Relaxed structures from a DFT study of the reaction N-H* + Sn(NMe2)4 → N-Sn(NMe2)3* + HNMe2 (first ligand exchange) on AlN(10-10), with one NH2 on each top Al and one H on each top N

They can include metastable forms and reference structures, such as a clean host or a free molecule. Learned potentials proposed many of the starting structures, and made any amorphous part.

A slab (Al48C6H53N63Sn), relaxed in r2SCAN+rVV10 with the first 72 atoms held:
171
Lattice="10.556 0 0 -4.6852 8.7729 0 0 0 32.5" pbc="T T F"
H 1.182 0.505 6
H 3.919 1.971 6
H 6.657 3.428 6
H -1.161 4.895 6
H 1.577 6.352 6
H 4.315 7.818 6
H 2.739 0.37 6.476
H 5.476 1.83 6.475
H 8.215 3.294 6.476
H 0.396 4.754 6.476
H 3.135 6.218 6.476
H 5.872 7.679 6.476
N 1.778 0.233 6.77
N 4.515 1.695 6.77
N 7.253 3.156 6.771
N -0.566 4.62 6.77
N 2.173 6.081 6.771
N 4.91 7.544 6.77
H 8.093 1.277 7.665
H 0.274 2.738 7.665
H 3.012 4.201 7.665
H 5.75 5.662 7.665
H -2.068 7.125 7.665
H 0.67 8.586 7.665
Al 1.391 0.721 8.49
Al 4.128 2.183 8.49
Al 6.866 3.645 8.49
Al -0.952 5.107 8.49
Al 1.786 6.569 8.49
Al 4.524 8.031 8.49
N 8.298 0.921 8.607
N 0.48 2.384 8.607
N 3.218 3.846 8.607
N 5.956 5.308 8.607
N -1.863 6.77 8.607
N 0.875 8.232 8.607
N 3.023 0.95 9.423
N 5.761 2.412 9.423
N -2.057 3.875 9.423
N 0.681 5.337 9.423
N 3.418 6.799 9.423
N -4.4 8.261 9.423
Al 6.633 0.752 9.457
Al 9.371 2.214 9.457
Al 1.553 3.676 9.457
Al 4.29 5.138 9.457
Al 7.028 6.6 9.457
Al -0.79 8.062 9.457
Al 0.003 0.001 11.213
N 6.924 0.212 11.232
Al 2.741 1.463 11.213
N -0.894 1.674 11.232
Al 5.479 2.925 11.213
N 1.843 3.136 11.232
Al -2.339 4.387 11.213
N 4.581 4.598 11.232
Al 0.398 5.849 11.213
N -3.237 6.06 11.232
Al 3.136 7.311 11.213
N -0.499 7.522 11.232
Al 5.278 0.001 12.131
N 1.648 0.213 12.116
Al 8.016 1.463 12.131
N 4.386 1.676 12.116
Al 0.198 2.925 12.131
N 7.124 3.138 12.116
Al 2.936 4.387 12.131
N -0.694 4.6 12.116
Al 5.673 5.849 12.131
N 2.043 6.062 12.116
Al -2.145 7.311 12.131
N 4.781 7.524 12.116
Al 1.368 0.731 13.902
N 8.297 0.943 13.918
Al 4.108 2.193 13.904
N 0.473 2.408 13.919
Al 6.849 3.659 13.904
N 3.212 3.867 13.918
Al -0.972 5.119 13.912
N 5.955 5.333 13.919
Al 1.762 6.58 13.906
N -1.865 6.791 13.923
Al 4.504 8.04 13.907
N 0.868 8.253 13.918
Al 6.65 0.73 14.811
N 3.015 0.937 14.795
Al -1.172 2.193 14.826
N 5.759 2.405 14.794
Al 1.565 3.659 14.818
N -2.063 3.87 14.814
Al 4.307 5.12 14.815
N 0.673 5.336 14.823
Al -3.509 6.579 14.83
N 3.405 6.788 14.802
Al -0.773 8.037 14.825
N -4.404 8.254 14.802
Al 10.541 0.023 16.577
N 6.916 0.204 16.594
Al 2.716 1.488 16.561
N -0.899 1.681 16.615
Al 5.476 2.954 16.565
N 1.839 3.143 16.601
Al 8.195 4.398 16.594
N 4.594 4.604 16.596
Al 0.394 5.872 16.607
N -3.223 6.062 16.626
Al 3.123 7.324 16.581
N -0.49 7.525 16.63
N 1.656 0.199 17.427
N 4.385 1.672 17.383
N 7.134 3.098 17.44
N -0.693 4.583 17.445
N 4.793 7.494 17.394
Al 5.292 0.017 17.509
Al 0.214 2.9 17.541
Al 2.969 4.35 17.53
Al 5.683 5.837 17.546
N 2.06 6.034 17.47
Al 8.02 1.412 17.559
Al -2.136 7.307 17.559
H 4.138 2.02 18.32
H 4.568 7.899 18.319
H 1.431 0.586 18.356
H 6.915 3.462 18.379
H -0.814 4.84 18.425
H 1.993 6.315 18.457
N 8.332 0.774 19.219
N 3.334 3.752 19.222
N 0.575 2.438 19.258
N 5.991 5.318 19.271
N -1.851 7.036 19.348
N 0.837 8.611 19.364
H 4.304 3.84 19.509
H 9.216 1.094 19.603
H 1.519 2.586 19.6
H 5.256 0.751 19.736
H 6.807 5.759 19.681
H 0.068 8.015 19.687
H -1.682 6.16 19.822
H 5.242 5.446 19.942
H -0.059 2.473 20.044
H 2.796 4.173 19.97
H -2.344 7.628 20.007
H 5.819 8.326 20.293
H 0.451 6.35 20.427
Sn 2.762 8.615 20.809
N 2.488 6.538 20.972
H 1.175 4.897 21.099
C 1.155 5.995 21.177
C 5.823 8.391 21.385
H 4.344 1.488 21.513
H 6.355 3.039 21.454
H 0.758 0.317 21.671
H 3.407 4.846 21.836
H 6.132 7.397 21.771
N 9.232 0.052 21.893
H 4.394 6.316 21.859
C 3.379 5.938 21.961
N 6.348 0.997 22.109
H -0.09 8.61 22.124
C 4.917 0.874 22.24
C 6.785 2.374 22.228
H 7.873 2.432 22.154
H 0.734 6.222 22.172
H 3.058 6.127 22.999
H 4.597 1.207 23.237
H 6.493 2.787 23.204
C 9.224 0.04 23.338
H 8.239 0.322 23.714
H 9.961 0.753 23.74
H 4.798 7.824 23.76

A slab (Al48C6H53N63Sn), relaxed in r2SCAN+rVV10 with the first 72 atoms held:
171
Lattice="10.556 0 0 -4.6852 8.7729 0 0 0 32.5" pbc="T T F"
H 1.182 0.505 6
H 3.919 1.971 6
H 6.657 3.428 6
H -1.161 4.895 6
H 1.577 6.352 6
H 4.315 7.818 6
H 2.739 0.37 6.476
H 5.476 1.83 6.475
H 8.215 3.294 6.476
H 0.396 4.754 6.476
H 3.135 6.218 6.476
H 5.872 7.679 6.476
N 1.778 0.233 6.77
N 4.515 1.695 6.77
N 7.253 3.156 6.771
N -0.566 4.62 6.77
N 2.173 6.081 6.771
N 4.91 7.544 6.77
H 8.093 1.277 7.665
H 0.274 2.738 7.665
H 3.012 4.201 7.665
H 5.75 5.662 7.665
H -2.068 7.125 7.665
H 0.67 8.586 7.665
Al 1.391 0.721 8.49
Al 4.128 2.183 8.49
Al 6.866 3.645 8.49
Al -0.952 5.107 8.49
Al 1.786 6.569 8.49
Al 4.524 8.031 8.49
N 8.298 0.921 8.607
N 0.48 2.384 8.607
N 3.218 3.846 8.607
N 5.956 5.308 8.607
N -1.863 6.77 8.607
N 0.875 8.232 8.607
N 3.023 0.95 9.423
N 5.761 2.412 9.423
N -2.057 3.875 9.423
N 0.681 5.337 9.423
N 3.418 6.799 9.423
N -4.4 8.261 9.423
Al 6.633 0.752 9.457
Al 9.371 2.214 9.457
Al 1.553 3.676 9.457
Al 4.29 5.138 9.457
Al 7.028 6.6 9.457
Al -0.79 8.062 9.457
Al 0.003 0.001 11.213
N 6.924 0.212 11.232
Al 2.741 1.463 11.213
N -0.894 1.674 11.232
Al 5.479 2.925 11.213
N 1.843 3.136 11.232
Al -2.339 4.387 11.213
N 4.581 4.598 11.232
Al 0.398 5.849 11.213
N -3.237 6.06 11.232
Al 3.136 7.311 11.213
N -0.499 7.522 11.232
Al 5.278 0.001 12.131
N 1.648 0.213 12.116
Al 8.016 1.463 12.131
N 4.386 1.676 12.116
Al 0.198 2.925 12.131
N 7.124 3.138 12.116
Al 2.936 4.387 12.131
N -0.694 4.6 12.116
Al 5.673 5.849 12.131
N 2.043 6.062 12.116
Al -2.145 7.311 12.131
N 4.781 7.524 12.116
Al 1.37 0.733 13.907
N 8.294 0.941 13.919
Al 4.109 2.192 13.908
N 0.473 2.405 13.917
Al 6.844 3.658 13.904
N 3.215 3.866 13.92
Al -0.972 5.119 13.904
N 5.948 5.33 13.92
Al 1.769 6.582 13.904
N -1.869 6.792 13.919
Al 4.505 8.042 13.91
N 0.872 8.255 13.918
Al 6.649 0.729 14.823
N 3.013 0.942 14.808
Al 9.384 2.19 14.817
N 5.758 2.406 14.806
Al 1.568 3.653 14.814
N -2.065 3.866 14.8
Al 4.304 5.114 14.829
N 0.678 5.33 14.796
Al 7.038 6.582 14.82
N 3.415 6.792 14.809
Al -0.775 8.043 14.818
N -4.404 8.261 14.817
Al -0.004 0.023 16.6
N 6.926 0.211 16.612
Al 2.733 1.478 16.59
N -0.896 1.677 16.613
Al 5.463 2.945 16.582
N 1.831 3.124 16.6
Al -2.357 4.42 16.568
N 4.571 4.592 16.619
Al 0.393 5.879 16.568
N 7.302 6.061 16.605
Al 3.125 7.326 16.588
N -0.498 7.526 16.601
N 4.407 1.649 17.422
N 7.14 3.126 17.431
N -0.687 4.596 17.403
N 2.057 6.03 17.426
N 4.794 7.506 17.441
N 1.664 0.198 17.466
Al 8.021 1.439 17.54
Al 0.196 2.934 17.499
Al -2.132 7.276 17.531
Al 0.599 8.75 17.547
Al 2.924 4.34 17.562
Al 5.665 5.822 17.553
H 4.178 2.051 18.346
H -0.873 5.011 18.331
H 6.993 3.457 18.389
H 1.884 6.391 18.373
H 4.612 7.87 18.385
H 1.564 0.436 18.463
N 3.144 3.717 19.244
N -1.871 6.632 19.219
N 8.249 0.887 19.267
N 0.302 2.593 19.337
N 5.893 5.387 19.309
N 0.839 8.158 19.254
H -0.029 1.653 19.545
H -2.642 6.039 19.525
H 7.627 0.152 19.586
H 0.225 7.422 19.583
H 3.834 4.279 19.738
H 5.668 4.506 19.747
H -0.375 3.202 19.795
H 5.674 0.022 20.025
H 8.357 1.536 20.035
H 5.827 6.098 20.026
H -1.712 7.298 19.964
H 5.205 2.454 20.441
Sn 2.164 2.867 20.821
N 1.796 0.806 21.077
H 3.823 0.242 21.204
H -0.844 4.699 21.202
H -0.308 0.955 21.336
H 1.255 6.128 21.302
C 5.187 2.579 21.531
C 2.895 0.14 21.768
C 0.566 0.503 21.805
H 6.011 3.263 21.802
H -4.287 8.189 21.808
H -2.013 7.841 21.866
H 5.453 1.598 21.976
H -0.79 3.106 22.015
N 3.912 3.079 21.974
C -0.388 4.123 22.034
N 1.054 4.118 22.022
H 2.677 5.442 22.116
C 1.585 5.465 22.123
H 3.077 0.516 22.786
H 0.588 0.827 22.859
H -0.756 4.588 22.959
H 1.264 5.933 23.065
C 3.854 3.139 23.416
H 2.865 3.463 23.743
H 4.593 3.853 23.812
H 4.073 2.168 23.897

A slab (Al48C6H53N63Sn), relaxed in r2SCAN+rVV10 with the first 72 atoms held:
171
Lattice="10.556 0 0 -4.6852 8.7729 0 0 0 32.5" pbc="T T F"
H 1.182 0.505 6
H 3.92 1.971 6
H 6.657 3.428 6
H -1.161 4.895 6
H 1.577 6.352 6
H 4.315 7.818 6
H 2.739 0.37 6.476
H 5.476 1.83 6.475
H 8.215 3.294 6.476
H 0.396 4.754 6.476
H 3.135 6.218 6.476
H 5.872 7.679 6.476
N 1.778 0.233 6.77
N 4.515 1.695 6.77
N 7.253 3.156 6.77
N -0.566 4.62 6.77
N 2.173 6.081 6.771
N 4.91 7.544 6.77
H 8.093 1.277 7.665
H 0.274 2.738 7.665
H 3.012 4.201 7.665
H 5.75 5.662 7.665
H -2.068 7.125 7.665
H 0.67 8.586 7.665
Al 1.391 0.721 8.49
Al 4.128 2.183 8.49
Al 6.866 3.645 8.49
Al -0.952 5.107 8.49
Al 1.786 6.569 8.49
Al 4.524 8.031 8.49
N 8.298 0.921 8.608
N 0.48 2.384 8.607
N 3.218 3.846 8.607
N 5.956 5.308 8.607
N -1.863 6.77 8.607
N 0.875 8.232 8.607
N 3.023 0.95 9.423
N 5.761 2.412 9.423
N -2.057 3.875 9.423
N 0.681 5.337 9.423
N 3.418 6.799 9.423
N -4.4 8.261 9.423
Al 6.633 0.752 9.457
Al 9.371 2.214 9.457
Al 1.553 3.676 9.457
Al 4.29 5.138 9.457
Al 7.028 6.6 9.457
Al -0.79 8.062 9.457
Al 0.003 0.001 11.213
N 6.924 0.212 11.232
Al 2.741 1.463 11.213
N -0.894 1.674 11.232
Al 5.479 2.925 11.213
N 1.844 3.136 11.232
Al -2.339 4.387 11.213
N 4.581 4.598 11.232
Al 0.398 5.849 11.213
N -3.237 6.06 11.232
Al 3.136 7.311 11.213
N -0.499 7.522 11.232
Al 5.278 0.001 12.131
N 1.648 0.214 12.116
Al 8.016 1.463 12.131
N 4.386 1.676 12.116
Al 0.198 2.925 12.131
N 7.124 3.138 12.116
Al 2.936 4.387 12.131
N -0.694 4.6 12.116
Al 5.673 5.849 12.131
N 2.043 6.062 12.116
Al -2.145 7.311 12.131
N 4.781 7.524 12.116
Al 1.372 0.734 13.904
N 8.297 0.944 13.918
Al 4.107 2.194 13.907
N 0.474 2.406 13.921
Al 6.847 3.659 13.905
N 3.21 3.866 13.921
Al -0.972 5.118 13.91
N 5.951 5.331 13.918
Al 1.764 6.58 13.906
N -1.866 6.792 13.921
Al 4.505 8.043 13.905
N 0.869 8.253 13.917
Al 6.646 0.732 14.81
N 3.013 0.943 14.806
Al -1.17 2.194 14.821
N 5.759 2.408 14.801
Al 1.564 3.656 14.828
N 8.49 3.866 14.814
Al 4.304 5.115 14.819
N 0.674 5.332 14.808
Al -3.511 6.577 14.822
N 3.414 6.792 14.802
Al -0.774 8.042 14.826
N -4.403 8.256 14.806
Al -0.005 0.028 16.574
N 6.924 0.214 16.591
Al 2.734 1.494 16.581
N 9.658 1.674 16.618
Al 5.461 2.944 16.577
N 1.829 3.135 16.618
Al -2.35 4.411 16.593
N 4.579 4.593 16.603
Al 0.389 5.87 16.589
N 7.317 6.059 16.609
Al 3.116 7.33 16.574
N -0.496 7.526 16.616
N 1.661 0.197 17.436
N 4.4 1.656 17.41
N 7.131 3.119 17.449
N -0.684 4.582 17.436
N 2.06 6.041 17.43
N 4.801 7.503 17.407
Al 8.007 1.437 17.51
Al 5.675 5.817 17.534
Al -2.125 7.279 17.545
Al 0.608 8.763 17.549
Al 0.195 2.915 17.558
Al 2.946 4.361 17.558
H 4.186 2.067 18.337
H 1.522 0.466 18.41
H 6.96 3.374 18.428
H -0.894 4.996 18.361
H 1.882 6.417 18.372
H 4.671 7.781 18.378
N 3.214 3.725 19.235
N -1.896 6.667 19.244
N 8.107 0.922 19.304
N 0.228 2.519 19.347
N 5.799 5.454 19.298
N 0.953 8.314 19.268
H 3.463 8.687 19.419
H -2.703 6.146 19.581
H 8.958 1.307 19.721
H 5.877 4.537 19.733
H 0.276 7.69 19.695
H 0.782 1.814 19.814
H 2.427 3.374 19.761
H 3.83 4.236 19.851
H 0.156 3.297 19.993
H 5.667 6.145 20.023
H -1.546 7.221 20.014
H 3.219 0.781 20.193
H 8.435 3.08 20.516
Sn 6.221 0.769 20.812
N 6.379 2.862 20.974
H 7.673 4.495 21.232
C 3.163 0.757 21.287
C 7.707 3.398 21.261
H 2.842 6.484 21.445
H 4.712 8.158 21.37
H 2.383 0.029 21.572
H 2.789 1.748 21.617
H 4.441 3.019 21.798
N 4.44 0.41 21.855
H 5.424 4.487 21.908
C 5.449 3.39 21.971
H 9.114 0.987 22.085
N 2.738 8.511 22.135
H 1.315 6.972 22.215
C 2.399 7.106 22.249
C 4.165 8.704 22.171
H 8.084 3.118 22.259
H 5.735 3.138 23.004
H 4.575 8.337 23.121
H 2.758 6.701 23.205
C 4.4 0.465 23.3
H 5.389 0.264 23.715
H 4.059 1.443 23.683
H -0.981 8.484 23.699

A slab (Al48C6H53N63Sn), relaxed in r2SCAN+rVV10 with the first 72 atoms held:
171
Lattice="10.556 0 0 -4.6852 8.7729 0 0 0 32.5" pbc="T T F"
H 1.182 0.505 6
H 3.919 1.971 6
H 6.657 3.428 6
H -1.161 4.895 6
H 1.577 6.352 6
H 4.315 7.818 6
H 2.739 0.37 6.476
H 5.476 1.83 6.475
H 8.215 3.294 6.476
H 0.396 4.754 6.476
H 3.135 6.218 6.476
H 5.872 7.679 6.476
N 1.778 0.233 6.77
N 4.515 1.695 6.77
N 7.253 3.156 6.771
N -0.566 4.62 6.77
N 2.173 6.081 6.771
N 4.91 7.544 6.77
H 8.093 1.277 7.665
H 0.274 2.738 7.665
H 3.012 4.201 7.665
H 5.75 5.662 7.665
H -2.068 7.125 7.665
H 0.67 8.586 7.665
Al 1.391 0.721 8.49
Al 4.128 2.183 8.49
Al 6.866 3.645 8.49
Al -0.952 5.107 8.49
Al 1.786 6.569 8.49
Al 4.524 8.031 8.49
N 8.298 0.921 8.607
N 0.48 2.384 8.607
N 3.218 3.846 8.607
N 5.956 5.308 8.607
N -1.863 6.77 8.607
N 0.875 8.232 8.607
N 3.023 0.95 9.423
N 5.761 2.412 9.423
N -2.057 3.875 9.423
N 0.681 5.337 9.423
N 3.418 6.799 9.423
N -4.4 8.261 9.423
Al 6.633 0.752 9.457
Al 9.371 2.214 9.457
Al 1.553 3.676 9.457
Al 4.29 5.138 9.457
Al 7.028 6.6 9.457
Al -0.79 8.062 9.457
Al 0.003 0.001 11.213
N 6.924 0.212 11.232
Al 2.741 1.463 11.213
N -0.894 1.674 11.232
Al 5.479 2.925 11.213
N 1.843 3.136 11.232
Al -2.339 4.387 11.213
N 4.581 4.598 11.232
Al 0.398 5.849 11.213
N -3.237 6.06 11.232
Al 3.136 7.311 11.213
N -0.499 7.522 11.232
Al 5.278 0.001 12.131
N 1.648 0.213 12.116
Al 8.016 1.463 12.131
N 4.386 1.676 12.116
Al 0.198 2.925 12.131
N 7.124 3.138 12.116
Al 2.936 4.387 12.131
N -0.694 4.6 12.116
Al 5.673 5.849 12.131
N 2.043 6.062 12.116
Al -2.145 7.311 12.131
N 4.781 7.524 12.116
Al 1.371 0.734 13.906
N 8.299 0.947 13.916
Al 4.107 2.196 13.907
N 0.478 2.405 13.92
Al 6.84 3.656 13.904
N 3.217 3.87 13.923
Al -0.973 5.116 13.903
N 5.949 5.329 13.923
Al 1.772 6.574 13.913
N -1.873 6.788 13.917
Al 4.503 8.041 13.91
N 0.874 8.253 13.917
Al 6.656 0.729 14.812
N 3.018 0.937 14.807
Al -1.166 2.192 14.816
N 5.755 2.405 14.809
Al 1.569 3.663 14.825
N 8.487 3.864 14.805
Al 4.298 5.128 14.836
N 0.66 5.324 14.789
Al 7.039 6.578 14.815
N 3.419 6.803 14.802
Al -0.772 8.035 14.801
N -4.4 8.255 14.813
Al 10.536 0.019 16.585
N 6.931 0.219 16.6
Al 2.736 1.496 16.58
N -0.89 1.674 16.609
Al 5.446 2.951 16.581
N 1.853 3.132 16.609
Al 8.201 4.407 16.569
N 4.593 4.609 16.629
Al 0.455 5.862 16.594
N -3.231 6.065 16.622
Al 3.083 7.279 16.62
N -0.497 7.515 16.591
N 1.66 0.194 17.448
N 4.406 1.633 17.435
N 7.126 3.119 17.43
N -0.691 4.568 17.407
N 2.032 6.056 17.439
N 4.786 7.513 17.438
Al 8.032 1.433 17.526
Al 0.229 2.905 17.524
Al 5.676 5.851 17.544
Al -2.116 7.309 17.477
Al 0.609 8.751 17.455
Al 2.902 4.45 17.565
H 4.149 2.09 18.335
H 1.517 0.476 18.422
H 6.986 3.391 18.403
H -0.804 4.82 18.386
H 4.554 7.869 18.374
H 1.086 7.216 19.142
N 3.344 3.713 19.205
N 8.322 0.935 19.269
N 0.409 2.546 19.3
N -1.794 6.969 19.324
N 0.814 8.204 19.268
N 6.016 5.635 19.353
H -1.147 6.205 19.508
H 9.253 1.247 19.552
H 1.163 2.02 19.729
H 4.054 4.212 19.727
H -2.697 6.612 19.671
H 1.656 8.614 19.677
H 2.559 3.561 19.827
H 6.287 4.761 19.788
H 7.708 1.209 20.025
H -0.007 3.133 20.01
H 5.317 6.04 19.968
H 5.652 2.118 20.163
H -3.86 7.779 20.588
Sn -0.698 8.303 20.814
N 2.186 0.554 21.088
H 0.1 0.465 21.239
C 5.692 2.118 21.257
C -3.72 8.568 21.325
H 6.721 2.367 21.568
H 5.057 2.961 21.591
N 5.286 0.844 21.796
N -0.215 6.545 21.759
H 1.827 7.033 21.814
H 1.371 2.292 21.925
H 3.137 2.266 21.867
C 2.255 1.653 22.043
H -2.201 5.9 22.002
H 1.446 5.362 22.259
C 1.106 6.404 22.341
H -3.761 8.112 22.329
H -0.972 4.747 22.542
C -1.226 5.815 22.495
H 2.266 1.318 23.093
C 5.239 0.881 23.241
H 1.146 6.677 23.408
H -1.349 6.158 23.536
H 4.642 1.721 23.634
H 0.127 8.73 23.639
H 6.251 0.982 23.661
